Relaxed structures from a DFT study of S at the Σ7 (111) twist grain boundary in fcc Cu

They can include metastable forms and reference structures, such as a clean host or a free molecule. Learned potentials proposed many of the starting structures, and made any amorphous part.

A periodic cell (Cu272S), relaxed in r2SCAN with the first 42 atoms held:
273
Lattice="10.0342 5.7932 0 -10.0342 5.7932 0 0.9193 1.8469 27.0566" pbc="T T T"
Cu -2.649 2.04 0.041
Cu -4.966 2.892 0.038
Cu 1.723 2.892 0.038
Cu -0.711 3.716 0.015
Cu 5.978 3.716 0.015
Cu -7.898 6.226 0.034
Cu -1.209 6.226 0.034
Cu 5.481 6.226 0.034
Cu -5.994 7.833 0.041
Cu 0.696 7.833 0.041
Cu -1.621 8.685 0.038
Cu 2.634 9.509 0.015
Cu -0.296 1.278 0.087
Cu -3.052 4.601 0.088
Cu 3.637 4.601 0.088
Cu -5.489 5.315 0.107
Cu 1.201 5.315 0.107
Cu 7.89 5.315 0.107
Cu -3.64 7.071 0.087
Cu 3.049 7.071 0.087
Cu 0.293 10.394 0.088
Cu 1.228 2.668 24.914
Cu -2.705 5.989 24.91
Cu 3.984 5.988 24.91
Cu -4.551 7.746 24.891
Cu 2.138 7.746 24.891
Cu 8.828 7.746 24.891
Cu -2.117 8.461 24.914
Cu 4.572 8.461 24.914
Cu 0.64 11.782 24.91
Cu 3.565 3.552 24.982
Cu -0.69 4.374 24.962
Cu -5.063 5.232 24.956
Cu 1.626 5.232 24.956
Cu -6.964 6.836 24.963
Cu -0.274 6.836 24.963
Cu 6.415 6.836 24.963
Cu 0.22 9.345 24.982
Cu 6.91 9.345 24.982
Cu -4.034 10.167 24.962
Cu 2.655 10.167 24.962
Cu -1.718 11.024 24.956
Cu 2.634 1.787 2.119
Cu 0.253 2.632 2.111
Cu -2.137 3.435 2.108
Cu 4.553 3.435 2.106
Cu -4.52 4.266 2.133
Cu 2.169 4.266 2.134
Cu -6.939 5.098 2.113
Cu -0.25 5.097 2.114
Cu 6.441 5.097 2.114
Cu -9.314 5.942 2.13
Cu -2.625 5.943 2.129
Cu 4.065 5.942 2.129
Cu 1.669 6.75 2.132
Cu -5.021 6.751 2.132
Cu 8.358 6.75 2.131
Cu -0.71 7.58 2.118
Cu 5.979 7.58 2.119
Cu -3.093 8.425 2.111
Cu 3.596 8.425 2.109
Cu 1.208 9.228 2.108
Cu -1.175 10.058 2.134
Cu 1.201 1.515 4.181
Cu -1.184 2.338 4.177
Cu -3.573 3.161 4.183
Cu 3.116 3.163 4.181
Cu -5.966 3.995 4.179
Cu 0.723 3.995 4.182
Cu -1.669 4.819 4.178
Cu 5.02 4.816 4.176
Cu -4.056 5.649 4.188
Cu 2.635 5.648 4.19
Cu 9.322 5.649 4.187
Cu -6.447 6.472 4.183
Cu 0.241 6.471 4.182
Cu 6.932 6.472 4.183
Cu -2.142 7.309 4.18
Cu 4.546 7.309 4.181
Cu -4.53 8.132 4.178
Cu 2.159 8.132 4.179
Cu -0.228 8.954 4.183
Cu -2.621 9.788 4.183
Cu 1.675 10.61 4.179
Cu -0.233 1.234 6.245
Cu 1.678 2.887 6.245
Cu -0.711 3.717 6.243
Cu -3.095 4.543 6.239
Cu 3.59 4.538 6.245
Cu -5.488 5.371 6.247
Cu 1.203 5.369 6.248
Cu 7.89 5.37 6.249
Cu -7.882 6.199 6.237
Cu -1.187 6.198 6.244
Cu 5.502 6.191 6.237
Cu -3.574 7.03 6.241
Cu 3.113 7.021 6.24
Cu 0.723 7.848 6.242
Cu -5.967 7.854 6.241
Cu 7.418 7.851 6.241
Cu -1.664 8.68 6.247
Cu 5.024 8.678 6.246
Cu -4.056 9.507 6.244
Cu 2.632 9.507 6.243
Cu 0.24 10.333 6.242
Cu 0.239 2.616 8.306
Cu -2.147 3.434 8.312
Cu 4.543 3.44 8.31
Cu -4.518 4.26 8.285
Cu 2.158 4.257 8.308
Cu -6.929 5.107 8.282
Cu -0.228 5.096 8.307
Cu 6.46 5.089 8.309
Cu -2.623 5.917 8.303
Cu 4.068 5.919 8.301
Cu 1.682 6.748 8.314
Cu 8.376 6.746 8.311
Cu -5.003 6.764 8.301
Cu -7.399 7.573 8.31
Cu -0.713 7.57 8.309
Cu 5.99 7.557 8.298
Cu -3.099 8.408 8.311
Cu 3.58 8.39 8.284
Cu 1.184 9.226 8.302
Cu -1.191 10.055 8.312
Cu 0.724 11.713 8.302
Cu 1.182 1.514 10.361
Cu -1.194 2.341 10.385
Cu -3.555 3.135 10.388
Cu 3.102 3.147 10.385
Cu 0.721 3.992 10.371
Cu -1.655 4.821 10.364
Cu 5.032 4.812 10.364
Cu -4.033 5.643 10.365
Cu 2.636 5.622 10.367
Cu -6.44 6.501 10.385
Cu 0.258 6.47 10.379
Cu 6.951 6.47 10.381
Cu -2.153 7.307 10.361
Cu 4.538 7.273 10.359
Cu -4.542 8.134 10.388
Cu 2.128 8.112 10.392
Cu -0.242 8.938 10.386
Cu -2.624 9.782 10.381
Cu 1.659 10.625 10.363
Cu -0.715 11.422 10.366
S 4.071 9.789 10.518
Cu -3.007 4.509 12.437
Cu 3.65 4.488 12.418
Cu 5.501 6.245 12.391
Cu -7.906 6.285 12.416
Cu -1.179 6.261 12.393
Cu 3.055 6.936 12.432
Cu -3.618 6.976 12.408
Cu 9.739 6.975 12.41
Cu 0.296 10.298 12.414
Cu 1.632 2.898 12.458
Cu -0.683 3.727 12.456
Cu 1.207 5.341 12.463
Cu 7.909 5.34 12.469
Cu -5.459 5.365 12.52
Cu -5.967 7.85 12.491
Cu 0.721 7.859 12.488
Cu 7.402 7.854 12.488
Cu -1.717 8.678 12.463
Cu 4.98 8.66 12.509
Cu -4.033 9.531 12.461
Cu 2.635 9.534 12.508
Cu 0.276 1.634 14.648
Cu 2.629 2.397 14.603
Cu -1.735 3.251 14.596
Cu 0.692 4.073 14.575
Cu -3.668 4.956 14.648
Cu 3.029 4.96 14.643
Cu -5.509 6.589 14.615
Cu 1.181 6.575 14.596
Cu 7.883 6.581 14.597
Cu -0.718 8.18 14.604
Cu 5.984 8.188 14.62
Cu 1.599 9.035 14.612
Cu -5.089 9.051 14.595
Cu -2.653 9.868 14.576
Cu 4.039 9.866 14.595
Cu -0.314 10.745 14.646
Cu -1.235 5.671 14.665
Cu 5.462 5.675 14.67
Cu -3.079 7.434 14.654
Cu 3.618 7.437 14.654
Cu 2.122 11.455 14.672
Cu -0.266 2.993 16.674
Cu 2.121 3.799 16.672
Cu -2.188 4.626 16.695
Cu 4.502 4.63 16.698
Cu -6.459 5.46 16.689
Cu 0.228 5.457 16.678
Cu 6.922 5.461 16.677
Cu -4.083 6.303 16.697
Cu 2.607 6.305 16.689
Cu 9.301 6.303 16.692
Cu -8.374 7.112 16.694
Cu -1.689 7.11 16.697
Cu 5.003 7.114 16.7
Cu -5.995 7.946 16.684
Cu 0.691 7.939 16.684
Cu 7.388 7.942 16.684
Cu -3.615 8.79 16.673
Cu 3.076 8.787 16.685
Cu -1.225 9.589 16.67
Cu 5.467 9.591 16.683
Cu 1.158 10.419 16.702
Cu 1.172 2.709 18.744
Cu -0.738 4.364 18.747
Cu 5.952 4.366 18.746
Cu 1.655 5.191 18.744
Cu -4.561 7.679 18.748
Cu 2.127 7.677 18.749
Cu 8.82 7.678 18.746
Cu -2.175 8.501 18.743
Cu -1.689 10.983 18.744
Cu -3.129 3.531 18.753
Cu 3.558 3.533 18.75
Cu -5.034 5.19 18.753
Cu -2.649 6.016 18.756
Cu 4.039 6.019 18.754
Cu -6.947 6.845 18.752
Cu -0.259 6.842 18.75
Cu 6.432 6.843 18.75
Cu 4.516 8.502 18.751
Cu 0.213 9.324 18.752
Cu 2.607 10.158 18.754
Cu 0.697 11.811 18.755
Cu -1.695 3.26 20.815
Cu 0.699 4.093 20.808
Cu -3.603 4.915 20.82
Cu 3.085 4.916 20.816
Cu -1.217 5.739 20.814
Cu 5.472 5.741 20.813
Cu -5.52 6.575 20.812
Cu 1.168 6.574 20.812
Cu 7.859 6.575 20.81
Cu -3.129 7.4 20.808
Cu 3.559 7.4 20.809
Cu 10.25 7.4 20.807
Cu -7.432 8.229 20.817
Cu -0.745 8.227 20.815
Cu 5.946 8.227 20.817
Cu -5.041 9.054 20.813
Cu 1.648 9.053 20.816
Cu -2.647 9.887 20.808
Cu 4.043 9.886 20.815
Cu -0.259 10.709 20.817
Cu 2.128 11.534 20.817
Cu -0.246 2.997 22.862
Cu 2.135 3.828 22.889
Cu -2.163 4.631 22.888
Cu 4.525 4.631 22.886
Cu 0.217 5.475 22.878
Cu 6.906 5.476 22.876
Cu -4.092 6.304 22.865
Cu 2.597 6.305 22.865
Cu -8.386 7.114 22.869
Cu -1.697 7.113 22.869
Cu 4.993 7.114 22.868
Cu -6.009 7.958 22.883
Cu 0.679 7.958 22.883
Cu 7.37 7.958 22.884
Cu -3.591 8.791 22.863
Cu 3.098 8.79 22.865
Cu -1.21 9.62 22.888
Cu 5.481 9.62 22.891
Cu 1.18 10.424 22.887
Cu 3.562 11.269 22.879
Cu -0.747 12.098 22.865

A periodic cell (Cu273S), relaxed in r2SCAN with the first 42 atoms held:
274
Lattice="10.0342 5.7932 0 -10.0342 5.7932 0 0.9193 1.8469 27.0566" pbc="T T T"
Cu -2.649 2.04 0.041
Cu -4.966 2.892 0.038
Cu 1.723 2.892 0.038
Cu -0.711 3.716 0.015
Cu 5.978 3.716 0.015
Cu -7.898 6.226 0.034
Cu -1.209 6.226 0.034
Cu 5.481 6.226 0.034
Cu -5.994 7.833 0.041
Cu 0.696 7.833 0.041
Cu -1.621 8.685 0.038
Cu 2.634 9.509 0.015
Cu -0.296 1.278 0.087
Cu -3.052 4.601 0.088
Cu 3.637 4.601 0.088
Cu -5.489 5.315 0.107
Cu 1.201 5.315 0.107
Cu 7.89 5.315 0.107
Cu -3.64 7.071 0.087
Cu 3.049 7.071 0.087
Cu 0.293 10.394 0.088
Cu 1.228 2.668 24.914
Cu -2.705 5.989 24.91
Cu 3.984 5.988 24.91
Cu -4.551 7.746 24.891
Cu 2.138 7.746 24.891
Cu 8.828 7.746 24.891
Cu -2.117 8.461 24.914
Cu 4.572 8.461 24.914
Cu 0.64 11.782 24.91
Cu 3.565 3.552 24.982
Cu -0.69 4.374 24.962
Cu -5.063 5.232 24.956
Cu 1.626 5.232 24.956
Cu -6.964 6.836 24.963
Cu -0.274 6.836 24.963
Cu 6.415 6.836 24.963
Cu 0.22 9.345 24.982
Cu 6.91 9.345 24.982
Cu -4.034 10.167 24.962
Cu 2.655 10.167 24.962
Cu -1.718 11.024 24.956
Cu 2.635 1.788 2.111
Cu 0.252 2.635 2.104
Cu -2.139 3.439 2.103
Cu 4.552 3.436 2.1
Cu -4.522 4.268 2.129
Cu 2.169 4.267 2.127
Cu -6.941 5.099 2.107
Cu -0.251 5.099 2.109
Cu 6.44 5.099 2.108
Cu -9.315 5.945 2.12
Cu -2.626 5.944 2.127
Cu 4.064 5.946 2.122
Cu -5.02 6.752 2.127
Cu 1.666 6.751 2.125
Cu 8.356 6.754 2.124
Cu -0.713 7.581 2.115
Cu 5.978 7.583 2.111
Cu -3.093 8.427 2.106
Cu 3.595 8.429 2.104
Cu 1.205 9.23 2.1
Cu -1.177 10.062 2.127
Cu 1.202 1.519 4.166
Cu -1.186 2.348 4.166
Cu -3.575 3.169 4.17
Cu 3.118 3.165 4.167
Cu -5.971 4.002 4.171
Cu 0.721 3.999 4.171
Cu -1.671 4.825 4.174
Cu 5.019 4.824 4.163
Cu -4.056 5.653 4.183
Cu 2.632 5.652 4.173
Cu 9.321 5.658 4.172
Cu -6.447 6.475 4.171
Cu 0.238 6.477 4.172
Cu 6.929 6.481 4.167
Cu -2.146 7.313 4.178
Cu 4.544 7.316 4.167
Cu -4.53 8.136 4.168
Cu 2.155 8.136 4.163
Cu -0.234 8.96 4.17
Cu -2.622 9.794 4.172
Cu 1.67 10.616 4.163
Cu -0.229 1.249 6.22
Cu -2.621 2.072 6.221
Cu 1.679 2.892 6.221
Cu -0.714 3.726 6.237
Cu -3.103 4.548 6.237
Cu 3.587 4.547 6.219
Cu -5.491 5.375 6.24
Cu 1.195 5.375 6.227
Cu 7.886 5.384 6.223
Cu -7.881 6.195 6.219
Cu -1.193 6.205 6.236
Cu 5.496 6.207 6.217
Cu -3.58 7.033 6.237
Cu 3.107 7.033 6.217
Cu -5.966 7.853 6.223
Cu 0.713 7.859 6.221
Cu -1.671 8.689 6.239
Cu 5.019 8.692 6.225
Cu -4.058 9.516 6.224
Cu 2.624 9.514 6.218
Cu 0.23 10.347 6.219
Cu 0.251 2.63 8.29
Cu -2.147 3.448 8.299
Cu 4.538 3.435 8.27
Cu -4.538 4.265 8.302
Cu 2.152 4.268 8.273
Cu -6.927 5.087 8.288
Cu -0.232 5.107 8.302
Cu 6.452 5.106 8.272
Cu -2.627 5.929 8.292
Cu 4.061 5.927 8.268
Cu -5.014 6.752 8.3
Cu 1.667 6.761 8.267
Cu 8.386 6.772 8.267
Cu -7.405 7.558 8.268
Cu -0.719 7.586 8.299
Cu 5.982 7.588 8.266
Cu -3.113 8.417 8.301
Cu 3.579 8.413 8.268
Cu 1.169 9.255 8.262
Cu -1.209 10.075 8.291
Cu 0.717 11.725 8.269
Cu 1.182 1.51 10.333
Cu 3.082 3.098 10.292
Cu 5.015 4.807 10.309
Cu 2.617 5.658 10.308
Cu 7.006 6.497 10.284
Cu -2.168 7.317 10.348
Cu 4.551 7.313 10.304
Cu 2.093 8.202 10.275
Cu 1.67 10.638 10.334
Cu -0.702 11.441 10.336
Cu -1.169 2.368 10.36
Cu -3.573 3.149 10.368
Cu 0.735 4.008 10.364
Cu -1.657 4.835 10.35
Cu -4.057 5.629 10.351
Cu -6.437 6.447 10.356
Cu 0.251 6.502 10.366
Cu -4.559 8.13 10.367
Cu -0.277 8.973 10.36
Cu -2.644 9.806 10.365
Cu 4.056 9.772 10.361
Cu 5.761 6.227 12.243
Cu 2.933 7.25 12.229
Cu 3.487 4.309 12.26
Cu -0.701 3.761 12.442
Cu -3.04 4.518 12.404
Cu -5.462 5.349 12.45
Cu 1.16 5.377 12.432
Cu -7.892 6.271 12.382
Cu -1.209 6.265 12.387
Cu -3.626 6.967 12.398
Cu 9.755 6.983 12.393
Cu 5.018 8.721 12.424
Cu -4.035 9.476 12.426
Cu 0.302 10.322 12.395
Cu 1.566 2.856 12.461
Cu 7.979 5.316 12.463
Cu -5.967 7.797 12.467
Cu 0.644 7.897 12.472
Cu 7.462 7.897 12.47
Cu -1.728 8.676 12.45
Cu 2.642 9.631 12.456
S 4.054 5.958 13.518
Cu 2.625 2.29 14.588
Cu -1.744 3.248 14.593
Cu 0.625 4.03 14.575
Cu -3.65 4.953 14.642
Cu 1.134 6.545 14.614
Cu -5.485 6.571 14.597
Cu 7.956 6.605 14.584
Cu -3.066 7.409 14.644
Cu -0.719 8.159 14.604
Cu 5.982 8.237 14.622
Cu -5.036 8.996 14.618
Cu 1.551 9.067 14.581
Cu -2.592 9.821 14.574
Cu 4.046 9.918 14.576
Cu -0.302 10.731 14.647
Cu 0.277 1.607 14.652
Cu -1.24 5.66 14.66
Cu 2.113 11.446 14.66
Cu 2.913 4.677 14.804
Cu 5.737 5.697 14.821
Cu 3.47 7.608 14.776
Cu -0.298 2.959 16.687
Cu -2.19 4.613 16.698
Cu 4.527 4.616 16.744
Cu 0.228 5.429 16.682
Cu -6.459 5.483 16.687
Cu -4.079 6.301 16.693
Cu 2.597 6.272 16.733
Cu 9.314 6.283 16.709
Cu -8.384 7.087 16.712
Cu -1.679 7.096 16.697
Cu 4.994 7.125 16.741
Cu 0.715 7.923 16.682
Cu 7.371 7.918 16.683
Cu -5.998 7.951 16.685
Cu -3.596 8.784 16.678
Cu 3.063 8.831 16.744
Cu -1.19 9.564 16.686
Cu 5.456 9.595 16.68
Cu 1.161 10.42 16.712
Cu 2.075 3.732 16.767
Cu 6.989 5.435 16.77
Cu -3.133 3.521 18.75
Cu -5.034 5.188 18.749
Cu -0.253 6.831 18.748
Cu -4.559 7.672 18.745
Cu -2.167 8.491 18.747
Cu 1.149 2.683 18.782
Cu 3.557 3.523 18.782
Cu -0.74 4.35 18.75
Cu 1.647 5.177 18.779
Cu -2.647 6.008 18.756
Cu 4.042 6.008 18.781
Cu -6.948 6.85 18.759
Cu 6.431 6.832 18.78
Cu 2.133 7.669 18.771
Cu 8.805 7.656 18.758
Cu 4.518 8.504 18.776
Cu 0.231 9.309 18.761
Cu -4.073 10.141 18.784
Cu 2.611 10.17 18.775
Cu -1.666 10.962 18.784
Cu 0.698 11.799 18.777
Cu -1.696 3.253 20.815
Cu 0.694 4.086 20.828
Cu -3.602 4.911 20.818
Cu 3.085 4.91 20.837
Cu -1.216 5.734 20.815
Cu 5.474 5.732 20.834
Cu -5.518 6.57 20.812
Cu 1.169 6.57 20.822
Cu 7.86 6.563 20.828
Cu -3.127 7.394 20.808
Cu 3.564 7.396 20.825
Cu 10.241 7.388 20.825
Cu -7.437 8.223 20.834
Cu -0.741 8.22 20.815
Cu 5.95 8.223 20.828
Cu -5.04 9.043 20.828
Cu 1.656 9.05 20.829
Cu -2.641 9.875 20.829
Cu 4.048 9.887 20.826
Cu -0.25 10.696 20.835
Cu 2.131 11.535 20.828
Cu -0.249 2.994 22.871
Cu 2.135 3.824 22.898
Cu -2.164 4.628 22.887
Cu 4.526 4.624 22.896
Cu 0.216 5.473 22.882
Cu 6.907 5.471 22.887
Cu -4.09 6.302 22.865
Cu 2.597 6.303 22.873
Cu -8.388 7.111 22.877
Cu -1.696 7.11 22.869
Cu 4.995 7.11 22.878
Cu -6.01 7.953 22.887
Cu 0.68 7.956 22.886
Cu 7.372 7.954 22.887
Cu -3.59 8.785 22.869
Cu 3.102 8.788 22.872
Cu -1.207 9.614 22.896
Cu 5.483 9.618 22.895
Cu 1.185 10.421 22.895
Cu 3.564 11.268 22.884
Cu -0.747 12.092 22.874

A slab (Cu273S), relaxed in r2SCAN with the first 42 atoms held:
274
Lattice="10.0342 5.7932 0 -10.0342 5.7932 0 0 0 37.83" pbc="T T F"
Cu -1.196 1.985 16.758
Cu 1.238 2.7 16.771
Cu -3.12 3.577 16.845
Cu 3.57 3.576 16.845
Cu -7.377 4.401 16.824
Cu -0.688 4.401 16.824
Cu 6.002 4.401 16.824
Cu -5.055 5.263 16.818
Cu 1.634 5.263 16.818
Cu 8.324 5.262 16.818
Cu -9.389 6.02 16.764
Cu -2.7 6.02 16.764
Cu 3.989 6.02 16.764
Cu -6.956 6.858 16.823
Cu -0.267 6.858 16.823
Cu 6.422 6.858 16.823
Cu -4.541 7.778 16.758
Cu 2.148 7.778 16.758
Cu -2.107 8.493 16.771
Cu 4.583 8.493 16.771
Cu 0.225 9.37 16.845
Cu -6.488 5.548 18.933
Cu 0.201 5.548 18.933
Cu 6.891 5.547 18.933
Cu -1.233 1.346 19.019
Cu -3.642 2.269 18.954
Cu 3.047 2.269 18.954
Cu 0.613 3.101 19.006
Cu -1.733 3.868 18.957
Cu 4.956 3.868 18.957
Cu -4.057 4.72 18.957
Cu 2.633 4.72 18.957
Cu -8.827 6.426 19.011
Cu -2.138 6.426 19.011
Cu 4.552 6.426 19.011
Cu -4.577 7.139 19.019
Cu 2.112 7.139 19.019
Cu -0.297 8.062 18.954
Cu -2.732 8.894 19.006
Cu 3.957 8.894 19.006
Cu 1.612 9.661 18.957
Cu -0.712 10.513 18.957
S 4.514 8.534 4.867
Cu -3.999 2.45 6.441
Cu -6.024 4.204 6.443
Cu 3.501 7.365 6.441
Cu 0.221 1.64 6.519
Cu 2.6 2.471 6.52
Cu -1.663 3.298 6.524
Cu 4.995 3.297 6.513
Cu 0.691 4.116 6.521
Cu 3.069 4.918 6.524
Cu -3.591 4.972 6.512
Cu -7.928 5.803 6.525
Cu -1.221 5.777 6.515
Cu 5.483 5.751 6.512
Cu -5.519 6.643 6.523
Cu 1.137 6.585 6.523
Cu 7.894 6.585 6.523
Cu -3.128 7.44 6.513
Cu -0.748 8.258 6.514
Cu 1.621 9.089 6.511
Cu -2.646 9.91 6.514
Cu -0.261 10.74 6.515
Cu -2.665 2.19 8.533
Cu -4.569 3.838 8.537
Cu -6.468 5.488 8.533
Cu -4.089 6.322 8.549
Cu 2.611 6.338 8.532
Cu 4.99 7.164 8.535
Cu 3.092 8.808 8.536
Cu -0.731 0.531 8.565
Cu 1.651 1.366 8.569
Cu -0.26 3.012 8.569
Cu 2.121 3.844 8.57
Cu -2.183 4.666 8.552
Cu 4.516 4.682 8.552
Cu 0.208 5.493 8.567
Cu 6.903 5.505 8.551
Cu -1.696 7.155 8.558
Cu -5.999 7.992 8.566
Cu 0.698 7.981 8.55
Cu -3.607 8.81 8.558
Cu -1.217 9.638 8.559
Cu 1.181 10.459 8.552
Cu -1.224 1.911 10.608
Cu 1.173 2.741 10.621
Cu -3.129 3.565 10.611
Cu 3.563 3.572 10.614
Cu -7.425 4.393 10.609
Cu -0.744 4.393 10.614
Cu 5.95 4.394 10.61
Cu -5.037 5.222 10.608
Cu 1.654 5.23 10.61
Cu 8.336 5.225 10.609
Cu -9.335 6.045 10.61
Cu -2.649 6.048 10.608
Cu 4.039 6.052 10.607
Cu -6.948 6.873 10.61
Cu -0.259 6.882 10.609
Cu 6.425 6.878 10.608
Cu -4.56 7.701 10.606
Cu 2.129 7.707 10.606
Cu -2.172 8.534 10.612
Cu 4.518 8.533 10.606
Cu 0.218 9.361 10.613
Cu 0.218 1.638 12.666
Cu -4.083 2.47 12.675
Cu 2.609 2.47 12.675
Cu -1.693 3.291 12.678
Cu 4.998 3.29 12.674
Cu -5.987 4.127 12.671
Cu 0.701 4.128 12.671
Cu -3.599 4.951 12.675
Cu 3.089 4.952 12.678
Cu -7.903 5.774 12.676
Cu -1.211 5.776 12.671
Cu 5.475 5.774 12.672
Cu -5.517 6.607 12.673
Cu 1.172 6.61 12.674
Cu 7.859 6.609 12.674
Cu -3.124 7.434 12.668
Cu 3.564 7.434 12.664
Cu -0.738 8.264 12.678
Cu 1.654 9.087 12.675
Cu -2.643 9.919 12.674
Cu -0.258 10.746 12.675
Cu -0.743 0.544 14.726
Cu 1.656 1.353 14.725
Cu -2.659 2.195 14.747
Cu -0.239 3.027 14.723
Cu -4.546 3.859 14.748
Cu 2.142 3.859 14.747
Cu -2.158 4.661 14.744
Cu 4.531 4.659 14.744
Cu -6.466 5.504 14.739
Cu 0.223 5.506 14.739
Cu 6.911 5.504 14.738
Cu -4.087 6.337 14.723
Cu 2.603 6.338 14.724
Cu -1.689 7.145 14.727
Cu 5 7.145 14.726
Cu -6.002 7.988 14.748
Cu 0.687 7.988 14.745
Cu -3.585 8.82 14.725
Cu 3.105 8.82 14.724
Cu -1.202 9.652 14.749
Cu 1.185 10.455 14.744
Cu -3.145 3.611 21.041
Cu 3.545 3.611 21.041
Cu -5.529 4.453 21.032
Cu 1.161 4.453 21.031
Cu -7.916 5.257 21.03
Cu -1.227 5.257 21.031
Cu 5.463 5.257 21.03
Cu -6.028 6.921 21.034
Cu 0.661 6.92 21.035
Cu 7.351 6.92 21.035
Cu 0.2 9.404 21.04
Cu -2.183 10.247 21.031
Cu -0.267 0.296 21.054
Cu 1.63 1.972 21.053
Cu -0.767 2.778 21.052
Cu -3.611 6.089 21.054
Cu 3.078 6.089 21.055
Cu -1.714 7.765 21.053
Cu 4.975 7.766 21.052
Cu -4.111 8.571 21.053
Cu 2.578 8.571 21.053
Cu 0.196 1.676 23.114
Cu -2.196 2.501 23.108
Cu -4.581 3.336 23.108
Cu 2.108 3.337 23.108
Cu -6.968 4.158 23.104
Cu -0.278 4.158 23.104
Cu 6.411 4.159 23.104
Cu -2.666 4.984 23.108
Cu 4.024 4.984 23.108
Cu -5.06 5.817 23.105
Cu 1.63 5.816 23.105
Cu 8.319 5.817 23.105
Cu -7.451 6.64 23.104
Cu -0.762 6.64 23.105
Cu 5.927 6.64 23.104
Cu -3.148 7.47 23.114
Cu 3.542 7.47 23.114
Cu -5.541 8.294 23.108
Cu 1.148 8.294 23.108
Cu -1.236 9.13 23.108
Cu 0.679 10.778 23.108
Cu -1.239 1.397 25.175
Cu -3.628 2.224 25.173
Cu 3.061 2.224 25.173
Cu 0.674 3.053 25.174
Cu -1.715 3.879 25.173
Cu 4.974 3.879 25.173
Cu -4.105 4.709 25.173
Cu 2.585 4.708 25.173
Cu -6.494 5.535 25.171
Cu 0.195 5.535 25.172
Cu 6.884 5.535 25.171
Cu -8.883 6.362 25.175
Cu -2.194 6.362 25.175
Cu 4.496 6.362 25.175
Cu -4.584 7.19 25.175
Cu 2.106 7.19 25.174
Cu -0.284 8.017 25.173
Cu -2.671 8.846 25.174
Cu 4.018 8.846 25.175
Cu 1.63 9.672 25.173
Cu -0.76 10.502 25.173
Cu -0.287 0.291 27.24
Cu 1.624 1.946 27.24
Cu -0.764 2.774 27.239
Cu -3.153 3.601 27.238
Cu 3.536 3.601 27.238
Cu -5.542 4.429 27.238
Cu 1.147 4.429 27.238
Cu -7.931 5.256 27.238
Cu -1.242 5.256 27.238
Cu 5.447 5.256 27.239
Cu -3.631 6.084 27.24
Cu 3.058 6.084 27.24
Cu -6.021 6.911 27.238
Cu 0.669 6.911 27.238
Cu 7.358 6.911 27.239
Cu -1.72 7.739 27.24
Cu 4.969 7.739 27.24
Cu -4.109 8.567 27.24
Cu 2.581 8.567 27.239
Cu 0.191 9.394 27.238
Cu -2.198 10.222 27.238
Cu 0.193 1.664 29.299
Cu -2.196 2.492 29.298
Cu -4.585 3.32 29.298
Cu 2.104 3.32 29.298
Cu -6.974 4.147 29.298
Cu -0.285 4.147 29.298
Cu 6.405 4.147 29.298
Cu -2.674 4.975 29.297
Cu 4.016 4.975 29.298
Cu -5.063 5.803 29.298
Cu 1.626 5.802 29.298
Cu 8.316 5.802 29.298
Cu -7.452 6.63 29.298
Cu -0.763 6.629 29.297
Cu 5.927 6.63 29.298
Cu -3.152 7.458 29.299
Cu 3.538 7.458 29.299
Cu -5.541 8.285 29.298
Cu 1.149 8.285 29.297
Cu -1.24 9.113 29.297
Cu 0.671 10.768 29.297
Cu -1.239 1.387 31.34
Cu -3.628 2.215 31.34
Cu 3.062 2.215 31.34
Cu 0.673 3.042 31.34
Cu -1.717 3.87 31.34
Cu 4.973 3.87 31.34
Cu -4.106 4.698 31.34
Cu 2.584 4.698 31.34
Cu -6.495 5.525 31.34
Cu 0.195 5.525 31.34
Cu 6.884 5.525 31.34
Cu -8.884 6.353 31.34
Cu -2.194 6.353 31.34
Cu 4.495 6.353 31.341
Cu -4.584 7.18 31.341
Cu 2.106 7.181 31.34
Cu -0.283 8.008 31.339
Cu -2.672 8.836 31.34
Cu 4.018 8.836 31.341
Cu 1.628 9.663 31.34
Cu -0.761 10.491 31.339
